Relaxed structures from a DFT study of a Si dangling bond (backed by two O and one Si) near the interface of SiO2 on Si(001) (model 2)

They can include metastable forms and reference structures, such as a clean host or a free molecule. Learned potentials proposed many of the starting structures, and made any amorphous part.

A reaction's end (H7O85Si167, net moment 1 μB), relaxed in HSE06:
259
Lattice="12.1738 0 0 0 12.1738 0 0.0833 -0.0539 29.9199" pbc="T T T"
H 12.117 8.157 0.067
Si 9.065 6.939 0.227
Si 7.05 10.742 0.55
Si 4.126 5.251 0.682
O 7.853 7.921 0.687
Si 0.951 0.402 0.835
O 8.614 5.567 0.952
Si 10.07 3.005 1.108
O 3.914 6.8 1.085
Si 11.162 7.744 1.108
H 3.546 1.224 1.168
Si 4.933 1.752 1.243
Si 0.029 4.095 1.234
O 2.064 11.426 1.167
Si 10.93 11.635 1.282
O 3.005 9.097 1.903
Si 7.33 8.841 1.956
Si 6.172 0.045 2.225
Si 1.147 2.335 2.303
Si 8.752 4.586 2.253
Si 4.76 3.756 2.379
Si 3.563 7.652 2.431
Si 9.941 1.145 2.496
Si 12.063 6.064 2.479
Si 11.01 9.645 2.481
Si 2.533 10.56 2.469
Si 6.756 4.268 3.548
Si 5.607 8.005 3.523
Si 7.95 0.657 3.647
Si 9.047 9.186 3.631
Si 4.376 11.492 3.623
Si 2.975 3.002 3.68
Si 1.811 6.673 3.708
Si 10.289 5.455 3.837
Si 0.654 10.216 3.837
Si 11.667 1.811 3.881
Si 6.149 6.125 4.902
Si 3.697 1.161 4.975
Si 7.326 2.473 4.998
Si 4.958 9.715 5.028
Si 8.51 10.991 5.025
Si 2.409 4.834 5.051
Si 9.654 7.349 5.052
Si 0.066 12.103 5.131
Si 10.991 3.651 5.165
Si 1.24 8.424 5.175
Si 4.308 5.476 6.306
Si 1.914 0.56 6.415
Si 5.504 1.826 6.351
Si 9.131 3.029 6.428
Si 7.873 6.7 6.409
Si 11.518 7.883 6.435
Si 3.121 9.091 6.406
Si 6.724 10.358 6.41
Si 10.355 11.535 6.404
Si 0.637 4.268 6.487
Si 6.114 0.01 7.737
Si 4.9 3.657 7.712
Si 3.698 7.267 7.742
Si 9.758 1.188 7.76
Si 1.271 2.394 7.766
Si 8.519 4.869 7.763
Si 12.161 6.085 7.816
Si 7.297 8.528 7.768
Si 10.957 9.725 7.779
Si 2.501 10.918 7.771
Si 7.939 0.58 9.105
Si 11.605 1.773 9.11
Si 3.088 3.035 9.109
Si 6.706 4.245 9.119
Si 10.337 5.456 9.15
Si 1.851 6.712 9.115
Si 5.482 7.913 9.127
Si 9.127 9.117 9.119
Si 0.64 10.329 9.108
Si 4.31 11.569 9.114
Si 2.462 4.871 10.446
Si 3.688 1.201 10.483
Si 7.306 2.385 10.456
Si 10.963 3.592 10.452
Si 6.119 6.096 10.465
Si 9.745 7.314 10.48
Si 1.245 8.533 10.497
Si 4.888 9.755 10.48
Si 8.545 10.943 10.481
Si 0.041 12.13 10.501
Si 9.136 2.951 11.798
Si 0.621 4.244 11.771
Si 4.294 5.48 11.803
Si 7.929 6.728 11.838
Si 11.563 7.937 11.84
Si 6.713 10.367 11.828
Si 1.88 0.561 11.861
Si 5.504 1.787 11.856
Si 3.063 9.185 11.853
Si 10.383 11.5 11.857
Si 1.269 2.437 13.12
Si 8.52 4.817 13.066
Si 12.141 6.064 13.107
Si 3.711 7.334 13.122
Si 9.729 1.128 13.196
Si 4.921 3.655 13.158
Si 7.37 8.6 13.2
Si 10.998 9.72 13.307
Si 2.452 10.942 13.334
Si 6.052 12.122 13.251
Si 1.821 6.732 14.346
Si 11.618 1.791 14.427
Si 10.289 5.417 14.434
Si 3.099 3.035 14.479
Si 6.763 4.262 14.501
Si 5.539 7.96 14.491
Si 7.89 0.506 14.584
Si 9.151 9.165 14.682
Si 0.619 10.345 14.744
Si 4.287 11.495 14.737
Si 10.992 3.596 15.749
Si 2.559 4.981 15.663
Si 7.421 2.438 15.823
Si 6.376 6.198 15.782
Si 9.419 7.106 15.829
Si 3.682 1.281 15.94
Si 1.179 8.34 15.933
Si 12.169 0.143 15.991
Si 4.884 9.564 16.102
Si 8.501 10.973 16.147
O 7.89 6.65 16.395
Si 0.622 4.495 16.922
Si 4.246 6.029 16.99
Si 11.499 7.293 17.082
Si 10.121 0.269 17.219
Si 5.585 1.991 17.165
Si 9.371 2.603 17.153
Si 3.226 8.212 17.247
Si 1.803 0.925 17.318
O 12.127 5.862 17.564
Si 6.763 9.951 17.553
O 5.333 3.337 18.037
O 6.057 0.857 18.222
H 2.166 11.98 18.222
Si 1.472 3.015 18.481
O 11.339 8.121 18.46
O 9.155 3.388 18.605
Si 4.288 4.401 18.663
O 2.996 8.508 18.848
O 2.911 3.605 18.982
Si 6.027 11.629 18.998
O 9.911 10.171 19.187
Si 7.289 8.341 19.338
O 6.314 7.035 19.43
O 8.854 7.844 19.366
Si 10.507 11.659 19.383
Si 10.257 8.641 19.516
O 4.545 11.421 19.614
O 0.511 2.953 19.783
O 12.071 11.691 19.847
O 4.88 4.922 20.07
Si 8.93 3.237 20.204
O 7.073 11.727 20.262
O 7.908 2.013 20.452
Si 2.963 8.316 20.456
O 9.656 0.097 20.622
Si 5.414 6.348 20.611
O 6.94 9.093 20.737
O 2.338 0.03 20.795
H 7.112 10.038 20.822
O 10.338 2.896 20.91
O 4.11 7.265 20.925
O 1.474 7.889 20.922
O 11.004 8.625 20.935
Si 8.144 0.522 21.002
O 8.278 4.513 20.96
Si 3.662 11.273 20.956
Si 11.917 2.765 21.179
O 3.25 9.736 21.15
Si 0.762 12.111 21.163
O 0.181 1.321 21.747
Si 12.227 7.896 21.698
O 11.747 6.362 21.807
O 6.322 5.974 21.907
O 4.553 11.693 22.226
O 0.126 3.847 22.295
Si 7.364 4.786 22.287
O 0.65 10.993 22.292
H 7.963 0.402 22.449
O 6.625 3.405 22.731
Si 12.021 5.28 22.957
O 0.138 8.633 23.147
O 8.264 5.216 23.569
Si 0.068 10.201 23.553
O 5.008 1.556 23.721
O 1.16 5.768 23.735
H 3.316 8.014 23.651
Si 4.622 -0.004 23.761
O 10.732 10.731 23.804
O 10.821 5.3 24.019
Si 6.136 2.639 24.073
O 3.176 11.919 24.438
Si 9.431 4.794 24.615
O 5.739 11.382 24.604
O 9.562 3.182 24.748
O 7.349 1.865 24.831
O 8.226 10.628 24.785
O 0.999 10.482 24.852
O 5.482 3.736 25.046
O 3.242 5.219 25.033
O 5.621 6.345 24.962
O 6.341 8.869 24.973
Si 9.743 11.091 25.032
O 9.673 0.536 25.216
Si 1.66 5.401 25.209
Si 8.85 1.915 25.446
Si 6.743 10.382 25.353
Si 4.754 5.088 25.493
Si 2.403 10.984 25.494
O 0.983 3.981 25.641
Si 6.051 7.59 25.894
O 3.326 9.726 25.91
O 9.195 5.469 26.071
O 1.284 6.622 26.206
O 10.324 10.192 26.239
O 2.915 2.441 26.564
Si 1.389 2.91 26.792
O 7.37 7.233 26.753
O 0.451 1.566 26.855
O 4.848 7.895 26.927
O 2.141 11.767 26.878
O 8.79 2.207 27.03
O 6.672 10.548 26.981
O 4.755 5.134 27.108
H 3.629 2.626 27.179
Si 8.279 6.015 27.288
Si 3.74 8.993 27.299
O 12.029 8.506 27.508
Si 1.099 7.432 27.596
Si 11.14 9.877 27.585
Si 0.908 0.232 27.688
O 7.317 4.795 27.77
O 2.432 8.295 27.937
O 12.018 11.208 27.87
O 5.436 2.901 28.097
O 1.184 3.692 28.173
Si 5.782 4.491 28.156
O 5.498 0.278 28.292
O 4.442 10.028 28.339
Si 5.846 10.858 28.368
O 9.308 0.152 28.528
Si 8.886 1.713 28.549
O 9.148 6.576 28.54
O 0.925 6.279 28.738
O 10.02 9.788 28.774
Si 5.867 1.659 29.056
O 1.287 0.728 29.185
O 7.461 1.799 29.295
Si 1.319 4.796 29.318
O 9.869 2.651 29.421
O 5.492 5.114 29.607
Si 9.414 11.09 29.605
O 2.878 4.747 29.8
